Relaxed structures: P21/c La2SiO5(100) on Ia-3 In2O3(100)

2 cells of La2SiO5(100) on 1 of In2O3(100), with [011] along [001]; the film is strained by +2.4% and −4.3% in the plane and +1.4% along its normal. The learned potential PET-MAD placed the film on the substrate, for up to three pairs of terminations. DFT then relaxed up to 6 Å on each side of the interface, with the rest of the substrate held and the rest of the film rigid, and the same atoms of each slab alone.

The interface (64 In, 48 La, 216 O and 24 Si atoms), relaxed in r2SCAN+rVV10:
352
Lattice="10.1503 0 0 0 10.1503 0 0 0 60.48" pbc="T T F"
O 6.409 3.886 6.61
O 8.836 6.259 6.61
In 5.575 2.577 7.818
In 7.619 5.078 7.842
In 9.663 7.572 7.819
In 2.544 0 8.371
O 3.721 1.761 8.512
O 1.368 8.387 8.51
O 6.267 6.527 8.85
O 6.556 1.081 8.877
O 8.963 3.626 8.853
O 8.681 9.07 8.873
O 1.162 1.143 9.357
O 3.92 9.009 9.363
O 6.185 3.774 9.46
O 9.039 6.376 9.457
In 7.704 2.471 10.122
In 7.526 7.684 10.12
In 5.189 0.315 10.224
In 10.041 9.839 10.224
In 2.545 2.448 10.274
In 9.93 4.764 10.305
In 5.3 5.39 10.302
In 2.536 7.704 10.275
O 3.901 3.886 11.138
O 1.177 6.267 11.139
O 9.044 1.218 11.224
O 6.186 8.935 11.224
O 3.561 1.08 11.529
O 1.169 3.529 11.477
O 3.909 6.622 11.477
O 1.516 9.072 11.529
O 6.309 1.545 11.681
O 8.54 3.906 11.656
O 6.691 6.246 11.655
O 8.921 8.608 11.681
In 7.613 0.001 12.44
In 2.538 5.075 12.386
In 4.769 2.532 12.743
In 0.306 7.62 12.744
In 9.796 2.534 12.76
In 5.43 7.617 12.759
In 2.538 0 13.103
In 7.613 5.076 13.133
O 1.201 1.568 13.861
O 6.276 3.507 13.861
O 8.949 6.643 13.861
O 3.874 8.582 13.861
O 8.582 1.111 13.952
O 3.507 3.964 13.952
O 1.568 6.186 13.952
O 6.643 9.04 13.952
O 3.964 1.201 14.319
O 9.04 3.874 14.319
O 6.186 6.276 14.319
O 1.111 8.949 14.319
In 0 0.34 15.288
In 2.538 2.538 15.288
In 7.613 2.538 15.288
In 5.075 4.735 15.288
In 0 5.415 15.288
In 2.538 7.613 15.288
In 7.613 7.613 15.288
In 5.075 9.81 15.288
O 6.186 1.201 16.258
O 1.111 3.874 16.258
O 3.964 6.276 16.258
O 9.04 8.949 16.258
O 1.568 1.111 16.625
O 6.643 3.964 16.625
O 8.582 6.186 16.625
O 3.507 9.04 16.625
O 8.949 1.568 16.715
O 3.874 3.507 16.715
O 1.201 6.643 16.715
O 6.276 8.582 16.715
In 7.613 0 17.485
In 2.538 5.075 17.485
In 0.34 2.538 17.826
In 5.415 2.538 17.826
In 4.735 7.613 17.826
In 9.81 7.613 17.826
In 2.538 0 18.166
In 7.613 5.075 18.166
O 3.874 1.568 18.937
O 8.949 3.507 18.937
O 6.276 6.643 18.937
O 1.201 8.582 18.937
O 6.643 1.111 19.027
O 1.568 3.964 19.027
O 3.507 6.186 19.027
O 8.582 9.04 19.027
O 1.111 1.201 19.394
O 6.186 3.874 19.394
O 9.04 6.276 19.394
O 3.964 8.949 19.394
In 5.075 0.34 20.363
In 2.538 2.538 20.363
In 7.613 2.538 20.363
In 0 4.735 20.363
In 5.075 5.415 20.363
In 2.538 7.613 20.363
In 7.613 7.613 20.363
In 0 9.81 20.363
O 9.04 1.201 21.333
O 3.964 3.874 21.333
O 1.111 6.276 21.333
O 6.186 8.949 21.333
O 3.507 1.111 21.7
O 8.582 3.964 21.7
O 6.643 6.186 21.7
O 1.568 9.04 21.7
O 6.276 1.568 21.79
O 1.201 3.507 21.79
O 3.874 6.643 21.79
O 8.949 8.582 21.79
In 7.616 0.005 22.516
In 2.535 5.082 22.624
In 9.85 2.541 22.918
In 4.727 2.56 22.881
In 0.347 7.596 22.9
In 5.369 7.641 22.897
In 7.624 5.086 23.245
In 2.548 10.147 23.215
O 8.627 1.075 24.047
O 1.264 1.564 24.039
O 3.833 8.605 24.026
O 6.595 9.124 24.049
O 6.284 3.509 24.114
O 3.566 3.94 24.083
O 1.5 6.211 24.112
O 8.969 6.623 24.154
O 4.029 1.191 24.429
O 6.21 6.323 24.39
O 1.073 8.986 24.422
O 9 3.855 24.477
In 7.559 2.399 25.319
In 7.639 7.739 25.295
In 0.066 0.372 25.445
In 2.706 2.404 25.534
In 5.128 4.749 25.465
In 2.379 7.743 25.516
In 5.037 9.844 25.465
In 10.12 5.394 25.556
O 1.328 3.861 26.138
O 3.772 6.269 26.083
O 9.071 8.96 26.363
O 6.193 1.218 26.546
O 8.896 1.654 26.724
O 6.396 8.622 26.705
O 1.435 1.178 26.936
O 4.044 3.46 26.871
O 3.61 8.977 26.854
O 1.172 6.624 26.952
O 6.204 5.623 27.099
In 2.649 5.03 27.3
In 7.737 0.015 27.407
In 4.979 7.372 27.413
O 9.251 4.782 27.464
In 0.139 2.937 27.609
O 1.91 4.432 29.145
La 5.155 1.351 29.226
La 6.608 4.997 29.246
La 0.008 6.341 29.184
La 1.486 10.109 29.165
O 4.596 6.828 29.348
O 7.068 9.779 29.309
O 9.931 1.958 29.42
O 7.248 2.548 29.458
O 7.745 7.112 29.455
O 2.787 1.909 29.556
O 2.035 7.675 29.614
O 9.555 8.875 29.886
Si 2.878 3.452 30.042
O 4.499 3.743 29.971
Si 7.938 8.605 30.045
O 3.883 9.435 29.969
Si 3.561 7.821 30.119
Si 8.704 2.731 30.164
O 8.936 4.36 30.196
O 1.43 0.107 31.608
O 5.285 1.319 31.595
O 2.478 3.664 31.613
O 7.592 8.721 31.641
O 8.765 2.313 31.739
O 6.487 5.178 31.706
O 0.177 6.379 31.674
O 3.743 7.506 31.716
La 10.017 8.599 32.437
La 4.913 3.538 32.495
La 3.625 9.916 32.486
La 8.687 4.815 32.588
La 7.211 0.716 32.899
La 0.829 2.013 32.882
La 2.118 5.815 32.883
La 5.906 7.106 32.895
O 9.425 0.365 33.732
O 4.328 5.461 33.732
O 5.551 9.322 33.741
O 3.298 1.829 33.781
O 6.947 3.184 33.771
O 0.512 4.219 33.754
O 8.372 6.915 33.787
O 1.88 8.27 33.767
O 7.022 1.148 35.334
O 1.248 1.788 35.345
O 1.947 6.223 35.334
O 6.323 6.864 35.345
Si 2.882 1.961 35.367
Si 7.098 2.79 35.351
Si 7.957 7.036 35.367
Si 2.023 7.865 35.351
O 8.591 3.112 35.918
O 3.102 3.47 35.943
O 3.516 8.187 35.918
O 8.177 8.545 35.943
La 9.405 0.629 36.168
La 0.713 4.264 36.173
La 4.329 5.704 36.168
La 5.788 9.339 36.173
O 3.656 0.949 36.346
O 6.024 3.487 36.317
O 8.732 6.024 36.346
O 0.949 8.562 36.317
O 10.097 2.5 37.987
O 2.648 5.036 38.006
O 5.021 7.575 37.987
O 7.724 10.111 38.006
La 4.349 2.82 38.16
La 7.971 4.255 38.156
La 9.424 7.895 38.16
La 2.896 9.33 38.156
O 5.158 0.335 38.413
O 5.578 5.052 38.384
O 0.083 5.41 38.413
O 0.503 10.128 38.384
Si 6.652 0.656 38.978
Si 0.722 1.486 38.962
O 2.356 1.658 38.985
O 6.732 2.299 38.999
Si 1.577 5.731 38.978
Si 5.798 6.561 38.962
O 7.432 6.733 38.985
O 1.657 7.374 38.999
O 6.789 0.271 40.569
O 0.321 1.595 40.552
O 4.36 3.016 40.591
O 8.171 4.28 40.581
O 1.714 5.346 40.569
O 5.396 6.67 40.552
O 9.435 8.091 40.591
O 3.096 9.355 40.581
La 2.748 1.405 41.446
La 7.823 6.48 41.446
La 6.557 2.675 41.464
La 1.482 7.75 41.464
La 10.129 3.702 41.783
La 3.79 4.972 41.798
La 5.054 8.777 41.783
La 8.865 10.047 41.798
O 4.823 1.032 42.675
O 8.517 2.097 42.668
O 2.176 3.365 42.651
O 6.215 4.782 42.693
O 9.898 6.107 42.675
O 3.442 7.172 42.668
O 7.251 8.44 42.651
O 1.14 9.857 42.693
O 9.953 4.079 44.249
O 4.878 9.154 44.249
Si 4.954 0.646 44.266
O 4.179 4.72 44.26
Si 5.813 4.892 44.282
Si 10.029 5.721 44.266
O 9.254 9.795 44.26
Si 0.738 9.967 44.282
O 6.447 0.968 44.833
O 1.372 6.043 44.833
O 0.958 1.326 44.858
O 6.033 6.401 44.858
La 8.72 2.12 45.088
La 2.186 3.56 45.083
La 3.644 7.195 45.088
La 7.261 8.635 45.083
O 3.88 1.343 45.232
O 8.955 6.418 45.232
O 6.588 3.88 45.261
O 1.512 8.955 45.261
O 7.953 0.356 46.902
O 0.505 2.892 46.921
O 2.877 5.431 46.902
O 5.58 7.967 46.921
La 2.205 0.676 47.075
La 5.827 2.111 47.071
La 7.28 5.751 47.075
La 0.752 7.186 47.071
O 3.434 2.909 47.299
O 8.09 3.266 47.329
O 8.509 7.984 47.299
O 3.014 8.341 47.329
O 4.588 0.155 47.914
Si 9.584 3.587 47.893
Si 3.654 4.417 47.877
O 5.288 4.589 47.9
O 9.664 5.23 47.914
Si 4.508 8.663 47.893
Si 8.729 9.492 47.877
O 0.213 9.664 47.9
O 2.201 0.909 49.493
O 6.049 2.126 49.482
O 9.735 3.183 49.468
O 3.236 4.561 49.45
O 7.276 5.984 49.493
O 0.974 7.202 49.482
O 4.66 8.258 49.468
O 8.312 9.636 49.45
La 4.371 0.583 50.365
La 5.725 4.304 50.35
La 9.446 5.658 50.365
La 0.65 9.38 50.35
La 8.011 1.59 50.713
La 1.666 2.867 50.726
La 2.936 6.665 50.713
La 6.741 7.942 50.726
O 0.059 1.154 51.57
O 4.029 2.8 51.587
O 7.933 3.947 51.575
O 1.237 5.071 51.571
O 5.134 6.229 51.57
O 9.104 7.875 51.587
O 2.858 9.023 51.575
O 6.312 10.146 51.571
O 7.737 1.944 53.188
O 2.018 2.585 53.192
Si 3.662 2.836 53.227
Si 7.979 3.587 53.217
O 2.662 7.019 53.188
O 7.093 7.661 53.192
Si 8.737 7.911 53.227
Si 2.904 8.663 53.217
La 6.259 0.108 53.84
La 0.174 1.11 53.836
O 9.508 3.661 53.796
O 3.726 4.36 53.819
La 1.184 5.183 53.84
La 5.249 6.185 53.836
O 4.433 8.736 53.796
O 8.802 9.435 53.819
O 4.551 1.694 53.906
O 6.841 4.477 53.902
O 9.627 6.77 53.906
O 1.766 9.553 53.902

The strained slab of P21/c La2SiO5(100) alone (48 La, 120 O and 24 Si atoms), relaxed in r2SCAN+rVV10:
192
Lattice="10.1503 0 0 0 10.1503 0 0 0 38.4" pbc="T T F"
O 9.862 1.898 6.904
O 1.984 4.697 6.89
O 4.787 6.973 6.904
O 7.059 9.772 6.891
La 1.297 0.209 7.007
La 5.371 1.204 7.004
O 2.823 2.035 6.978
O 7.197 2.73 7.003
La 6.372 5.284 7.007
La 0.296 6.28 7.004
O 7.899 7.11 6.978
O 2.123 7.806 7.003
Si 8.727 2.795 7.594
Si 2.88 3.561 7.581
O 4.53 3.805 7.615
O 8.966 4.445 7.622
Si 3.652 7.869 7.595
Si 7.955 8.636 7.581
O 9.605 8.881 7.615
O 3.891 9.52 7.622
O 8.768 2.435 9.236
O 2.513 3.593 9.22
O 3.693 7.51 9.236
O 7.588 8.668 9.22
O 1.414 0.151 9.27
O 5.307 1.315 9.27
O 6.489 5.226 9.27
O 0.232 6.39 9.27
La 4.883 3.523 10.088
La 8.689 4.798 10.103
La 9.958 8.599 10.088
La 3.614 9.873 10.103
La 7.251 0.743 10.469
La 0.835 2.082 10.481
La 2.176 5.818 10.469
La 5.91 7.157 10.481
O 9.427 0.404 11.32
O 6.967 3.203 11.349
O 0.499 4.265 11.335
O 4.352 5.479 11.32
O 1.892 8.278 11.349
O 5.574 9.34 11.335
O 3.309 1.834 11.368
O 8.384 6.909 11.368
O 7.035 1.162 12.917
O 1.261 1.802 12.928
Si 2.895 1.975 12.95
Si 7.112 2.804 12.934
O 1.96 6.237 12.917
O 6.336 6.878 12.928
Si 7.97 7.05 12.95
Si 2.036 7.879 12.934
O 8.604 3.126 13.501
O 3.115 3.484 13.525
O 3.529 8.201 13.501
O 8.19 8.559 13.525
La 9.418 0.643 13.751
La 0.727 4.278 13.756
La 4.343 5.718 13.751
La 5.802 9.353 13.756
O 3.67 0.963 13.929
O 6.037 3.501 13.9
O 8.745 6.038 13.929
O 0.962 8.576 13.9
O 10.11 2.514 15.569
O 2.662 5.05 15.589
O 5.035 7.589 15.569
O 7.737 10.125 15.589
La 4.362 2.834 15.743
La 7.984 4.269 15.738
La 9.438 7.909 15.743
La 2.909 9.344 15.738
O 5.172 0.349 15.996
O 5.591 5.066 15.967
O 0.097 5.424 15.996
O 0.516 10.142 15.967
Si 0.736 1.5 16.544
Si 5.811 6.575 16.544
Si 6.666 0.67 16.561
O 2.37 1.672 16.568
O 6.746 2.313 16.582
Si 1.591 5.746 16.561
O 7.445 6.747 16.568
O 1.671 7.388 16.582
O 0.334 1.609 18.134
O 5.41 6.684 18.134
O 6.802 0.285 18.152
O 4.373 3.03 18.174
O 8.185 4.294 18.164
O 1.727 5.36 18.152
O 9.449 8.105 18.174
O 3.11 9.369 18.164
La 2.761 1.419 19.029
La 6.57 2.689 19.047
La 7.836 6.494 19.029
La 1.495 7.764 19.047
La 10.142 3.716 19.366
La 3.803 4.986 19.381
La 5.067 8.791 19.366
La 8.878 10.061 19.381
O 2.189 3.379 20.234
O 7.264 8.454 20.234
O 4.836 1.046 20.258
O 8.53 2.111 20.251
O 6.229 4.796 20.275
O 9.911 6.121 20.258
O 3.455 7.186 20.251
O 1.153 9.872 20.275
Si 4.968 0.66 21.849
O 9.966 4.093 21.832
O 4.192 4.734 21.843
Si 10.043 5.735 21.849
O 4.891 9.168 21.832
O 9.267 9.809 21.843
Si 5.826 4.906 21.865
Si 0.751 9.981 21.865
O 6.46 0.982 22.416
O 0.971 1.34 22.44
O 1.385 6.057 22.416
O 6.046 6.415 22.44
La 8.733 2.134 22.671
La 2.199 3.574 22.666
La 3.658 7.209 22.671
La 7.274 8.649 22.666
O 3.893 1.357 22.815
O 6.601 3.894 22.844
O 8.969 6.432 22.815
O 1.526 8.969 22.844
O 7.966 0.37 24.485
O 0.518 2.906 24.504
O 2.891 5.446 24.485
O 5.593 7.981 24.504
La 2.218 0.69 24.658
La 5.84 2.125 24.654
La 7.293 5.765 24.658
La 0.765 7.2 24.654
O 3.447 2.923 24.882
O 8.103 3.28 24.911
O 8.523 7.998 24.882
O 3.028 8.355 24.911
O 4.602 0.169 25.497
Si 9.597 3.602 25.476
Si 3.667 4.431 25.46
O 5.301 4.603 25.483
O 9.677 5.244 25.497
Si 4.522 8.677 25.476
Si 8.742 9.507 25.46
O 0.226 9.678 25.483
O 3.25 4.575 27.033
O 8.325 9.651 27.033
O 2.214 0.923 27.076
O 6.062 2.14 27.065
O 9.749 3.197 27.051
O 7.289 5.998 27.076
O 0.987 7.216 27.065
O 4.674 8.272 27.051
La 4.385 0.597 27.948
La 5.738 4.319 27.933
La 9.46 5.672 27.948
La 0.663 9.394 27.933
La 8.025 1.604 28.296
La 1.68 2.881 28.309
La 2.95 6.68 28.296
La 6.755 7.956 28.309
O 6.326 0.01 29.154
O 0.072 1.169 29.153
O 4.043 2.814 29.169
O 7.947 3.962 29.157
O 1.251 5.085 29.154
O 5.148 6.244 29.153
O 9.118 7.889 29.169
O 2.872 9.037 29.157
O 7.75 1.958 30.771
O 2.031 2.599 30.774
Si 3.675 2.85 30.809
Si 7.993 3.602 30.8
O 2.675 7.033 30.771
O 7.106 7.675 30.774
Si 8.75 7.925 30.809
Si 2.918 8.677 30.8
La 6.272 0.122 31.423
La 0.188 1.124 31.419
O 9.521 3.675 31.379
O 3.74 4.374 31.401
La 1.197 5.197 31.423
La 5.263 6.199 31.419
O 4.446 8.751 31.379
O 8.815 9.45 31.401
O 4.565 1.709 31.489
O 6.855 4.492 31.484
O 9.64 6.784 31.489
O 1.78 9.567 31.484

The interface (64 In, 48 La, 216 O and 24 Si atoms), relaxed in r2SCAN+rVV10:
352
Lattice="10.1503 0 0 0 10.1503 0 0 0 60.48" pbc="T T F"
O 9.063 6.175 6.569
In 9.81 7.582 7.778
In 8.007 5.124 7.987
In 4.911 7.549 8.096
O 1.586 8.314 8.221
In 2.464 0.05 8.31
O 6.762 7.004 8.33
O 3.758 1.6 8.674
O 9.254 3.575 8.784
O 6.848 0.972 8.868
O 3.711 6.112 8.875
O 8.887 9.05 8.866
O 6.502 4.15 9.058
O 4.015 9.008 9.176
O 1.096 1.173 9.319
O 9.12 6.37 9.448
In 7.719 2.528 9.895
In 5.231 0.528 10.01
In 2.558 7.486 10.123
In 2.567 2.405 10.24
In 5.186 5.231 10.209
In 7.685 7.775 10.172
In 10.044 4.728 10.32
In 10.078 9.917 10.294
O 3.969 3.799 11.112
O 1.167 6.225 11.131
O 6.163 8.992 11.091
O 9.011 1.278 11.183
O 6.661 6.248 11.428
O 1.588 8.976 11.375
O 3.58 1.018 11.491
O 1.238 3.496 11.484
O 6.303 1.668 11.551
O 8.538 3.937 11.554
O 3.912 6.586 11.576
O 8.939 8.676 11.708
In 7.537 0.091 12.354
In 2.576 5.068 12.363
In 4.767 2.494 12.711
In 9.784 2.545 12.709
In 0.34 7.61 12.692
In 5.429 7.638 12.66
In 7.593 5.089 13.027
In 2.547 10.12 13.016
O 1.201 1.568 13.79
O 6.276 3.507 13.79
O 8.949 6.643 13.79
O 3.874 8.582 13.79
O 8.582 1.111 13.88
O 3.507 3.964 13.88
O 1.568 6.186 13.88
O 6.643 9.04 13.88
O 3.964 1.201 14.247
O 9.04 3.874 14.247
O 6.186 6.276 14.247
O 1.111 8.949 14.247
In 0 0.34 15.217
In 2.538 2.538 15.217
In 7.613 2.538 15.217
In 5.075 4.735 15.217
In 0 5.415 15.217
In 2.538 7.613 15.217
In 7.613 7.613 15.217
In 5.075 9.81 15.217
O 6.186 1.201 16.186
O 1.111 3.874 16.186
O 3.964 6.276 16.186
O 9.04 8.949 16.186
O 1.568 1.111 16.553
O 8.949 1.568 16.643
O 3.874 3.507 16.643
O 6.643 3.964 16.553
O 8.582 6.186 16.553
O 1.201 6.643 16.643
O 6.276 8.582 16.643
O 3.507 9.04 16.553
In 7.613 0 17.414
In 2.538 5.075 17.414
In 0.34 2.538 17.754
In 5.415 2.538 17.754
In 4.735 7.613 17.754
In 9.81 7.613 17.754
In 2.538 0 18.094
In 7.613 5.075 18.094
O 3.874 1.568 18.865
O 8.949 3.507 18.865
O 6.276 6.643 18.865
O 1.201 8.582 18.865
O 6.643 1.111 18.955
O 1.568 3.964 18.955
O 3.507 6.186 18.955
O 8.582 9.04 18.955
O 1.111 1.201 19.322
O 6.186 3.874 19.322
O 9.04 6.276 19.322
O 3.964 8.949 19.322
In 5.075 0.34 20.292
In 2.538 2.538 20.292
In 7.613 2.538 20.292
In 0 4.735 20.292
In 5.075 5.415 20.292
In 2.538 7.613 20.292
In 7.613 7.613 20.292
In 0 9.81 20.292
O 9.04 1.201 21.261
O 3.964 3.874 21.261
O 1.111 6.276 21.261
O 6.186 8.949 21.261
O 3.507 1.111 21.628
O 8.582 3.964 21.628
O 6.643 6.186 21.628
O 1.568 9.04 21.628
O 6.276 1.568 21.719
O 1.201 3.507 21.719
O 3.874 6.643 21.719
O 8.949 8.582 21.719
In 7.589 0.015 22.51
In 2.572 5.042 22.503
In 4.735 2.511 22.811
In 9.8 2.538 22.841
In 0.36 7.626 22.761
In 5.391 7.623 22.841
In 7.564 5.067 23.187
In 2.623 10.049 23.153
O 1.206 1.448 23.788
O 6.261 3.536 23.878
O 1.64 6.292 23.869
O 3.609 3.902 24.023
O 8.862 6.699 23.96
O 3.861 8.47 24.038
O 6.532 9.102 24.043
O 8.527 1.193 24.07
O 1.157 8.861 24.324
O 4.05 1.068 24.365
O 6.191 6.306 24.45
O 8.956 3.871 24.592
In 0.083 5.56 25.08
In 0.03 0.165 25.19
In 2.638 2.33 25.276
In 7.549 7.781 25.339
In 7.234 2.442 25.371
In 4.975 4.844 25.413
O 1.365 4 25.52
In 2.468 7.582 25.518
In 4.935 9.59 25.615
O 8.848 9.165 26.165
O 3.675 6.053 26.435
O 6.001 1.019 26.472
In 10.107 2.846 26.461
O 1.226 1.2 26.552
O 0.887 6.623 26.622
O 6.275 3.872 26.728
O 3.373 8.965 26.846
O 8.408 1.98 27.087
O 3.334 3.061 27.107
O 6.466 8.339 27.081
In 2.149 5.036 27.439
In 7.655 0.006 27.61
In 5.172 2.492 27.906
O 0.553 3.787 28.145
La 3.361 8.268 29.118
O 6.703 1.389 29.162
O 8.778 9.16 29.159
O 4.173 0.81 29.297
La 2.026 2.103 29.33
O 1.911 6.186 29.294
La 7.239 7.142 29.344
La 8.614 3.394 29.455
O 4.23 3.642 29.474
O 4.831 6.384 29.488
O 9.294 5.831 29.635
O 9.833 1.404 29.687
O 1.36 9.629 29.881
Si 5.6 0.531 30.044
O 5.816 9.067 29.998
Si 9.902 9.966 30.028
O 6.623 4.689 30.101
Si 4.981 4.908 30.137
Si 0.665 5.641 30.199
O 0.878 4.034 30.533
O 5.741 0.948 31.617
O 3.446 8.319 31.64
O 9.586 9.74 31.635
O 2.271 1.954 31.718
O 4.584 4.859 31.737
O 0.763 6.26 31.721
O 7.294 7.148 31.686
O 8.508 3.24 31.791
La 5.627 8.683 32.535
La 1.869 9.924 32.46
La 6.937 4.915 32.603
La 0.563 3.622 32.757
La 7.938 1.287 32.941
La 4.165 2.607 32.903
La 2.885 6.409 32.929
La 9.26 7.695 32.946
O 3.928 0.151 33.81
O 0.247 1.476 33.827
O 6.373 2.926 33.775
O 2.572 4.19 33.811
O 9.016 5.234 33.819
O 5.357 6.617 33.844
O 1.314 8.057 33.821
O 7.576 9.261 33.796
Si 4.067 0.552 35.402
Si 10.001 1.381 35.418
O 8.367 1.553 35.396
O 3.991 2.194 35.385
Si 9.142 5.627 35.402
Si 4.926 6.456 35.418
O 3.292 6.628 35.396
O 9.066 7.269 35.385
O 5.56 0.23 35.969
O 5.146 4.947 35.993
O 0.485 5.305 35.969
O 0.07 10.022 35.993
La 6.373 2.712 36.219
La 2.757 4.153 36.224
La 1.298 7.788 36.219
La 7.832 9.228 36.224
O 0.625 2.393 36.397
O 8.068 4.93 36.368
O 5.7 7.468 36.397
O 2.993 10.005 36.368
O 7.065 0.841 38.038
O 1.99 5.916 38.038
O 4.692 3.381 38.057
O 9.768 8.456 38.057
La 1.318 0.522 38.211
La 10.015 4.162 38.207
La 6.393 5.597 38.211
La 4.94 9.237 38.207
O 7.622 3.364 38.435
O 2.547 8.439 38.435
O 2.127 3.007 38.464
O 7.202 8.082 38.464
O 3.701 1.043 39.05
O 9.476 1.684 39.036
Si 7.842 1.855 39.013
Si 3.621 2.685 39.029
O 8.776 6.118 39.05
O 4.4 6.759 39.036
Si 2.766 6.931 39.013
Si 8.696 7.76 39.029
O 1.329 0.325 40.642
O 7.44 1.747 40.603
O 3.758 3.071 40.62
O 0.065 4.136 40.632
O 6.404 5.4 40.642
O 2.365 6.822 40.603
O 8.833 8.146 40.62
O 5.14 9.211 40.632
La 3.526 0.667 41.515
La 9.867 1.937 41.497
La 8.601 5.742 41.515
La 4.792 7.012 41.497
La 5.834 3.445 41.849
La 2.022 4.714 41.834
La 0.759 8.52 41.849
La 7.098 9.79 41.834
O 5.485 1.244 42.719
O 1.792 2.31 42.726
O 8.259 3.634 42.743
O 4.22 5.052 42.702
O 0.41 6.32 42.719
O 6.867 7.385 42.726
O 3.184 8.71 42.743
O 9.295 10.127 42.702
Si 1.923 2.695 44.317
Si 7.857 3.525 44.333
O 6.223 3.697 44.311
O 1.847 4.338 44.3
Si 6.998 7.771 44.317
Si 2.782 8.6 44.333
O 1.148 8.772 44.311
O 6.922 9.413 44.3
O 8.077 2.015 44.909
O 3.416 2.373 44.884
O 3.002 7.091 44.909
O 8.491 7.449 44.884
La 5.688 1.222 45.139
La 4.229 4.856 45.134
La 0.613 6.297 45.139
La 9.305 9.932 45.134
O 0.849 1.999 45.283
O 8.632 4.537 45.312
O 5.924 7.074 45.283
O 3.556 9.612 45.312
O 7.624 0.449 46.972
O 4.921 2.985 46.953
O 2.548 5.525 46.972
O 9.997 8.06 46.953
La 2.796 1.231 47.122
La 9.324 2.666 47.126
La 7.871 6.306 47.122
La 4.249 7.741 47.126
O 5.058 0.075 47.379
O 0.403 0.433 47.35
O 10.133 5.151 47.379
O 5.478 5.508 47.35
Si 5.698 3.999 47.928
Si 1.477 4.829 47.944
Si 0.622 9.074 47.928
Si 6.553 9.904 47.944
O 1.557 3.187 47.965
O 7.332 3.827 47.951
O 6.632 8.262 47.965
O 2.256 8.902 47.951
O 6.704 0.159 49.519
O 3.018 1.215 49.533
O 9.32 2.433 49.544
O 5.28 3.855 49.501
O 1.629 5.234 49.519
O 8.093 6.29 49.533
O 4.245 7.508 49.544
O 0.205 8.931 49.501
La 1.34 2.758 50.416
La 7.769 4.112 50.401
La 6.415 7.833 50.416
La 2.694 9.187 50.401
La 8.785 0.475 50.777
La 4.98 1.751 50.764
La 3.71 5.55 50.777
La 10.055 6.826 50.764
O 0.998 0.542 51.637
O 7.178 2.187 51.621
O 3.281 3.345 51.622
O 9.977 4.469 51.626
O 6.073 5.617 51.637
O 2.103 7.262 51.621
O 8.356 8.421 51.622
O 4.902 9.544 51.626
O 9.137 0.756 53.243
O 4.706 1.398 53.239
O 4.062 5.831 53.243
O 9.781 6.473 53.239
Si 0.63 0.506 53.278
Si 10.023 4.829 53.268
Si 5.705 5.581 53.278
Si 4.948 9.904 53.268
O 1.402 4.755 53.847
O 6.477 9.831 53.847
La 7.293 2.232 53.887
La 3.228 3.233 53.891
O 5.77 4.056 53.87
La 2.218 7.307 53.887
La 8.303 8.309 53.891
O 0.695 9.132 53.87
O 1.52 1.647 53.957
O 8.885 3.939 53.953
O 6.595 6.722 53.957
O 3.81 9.014 53.953
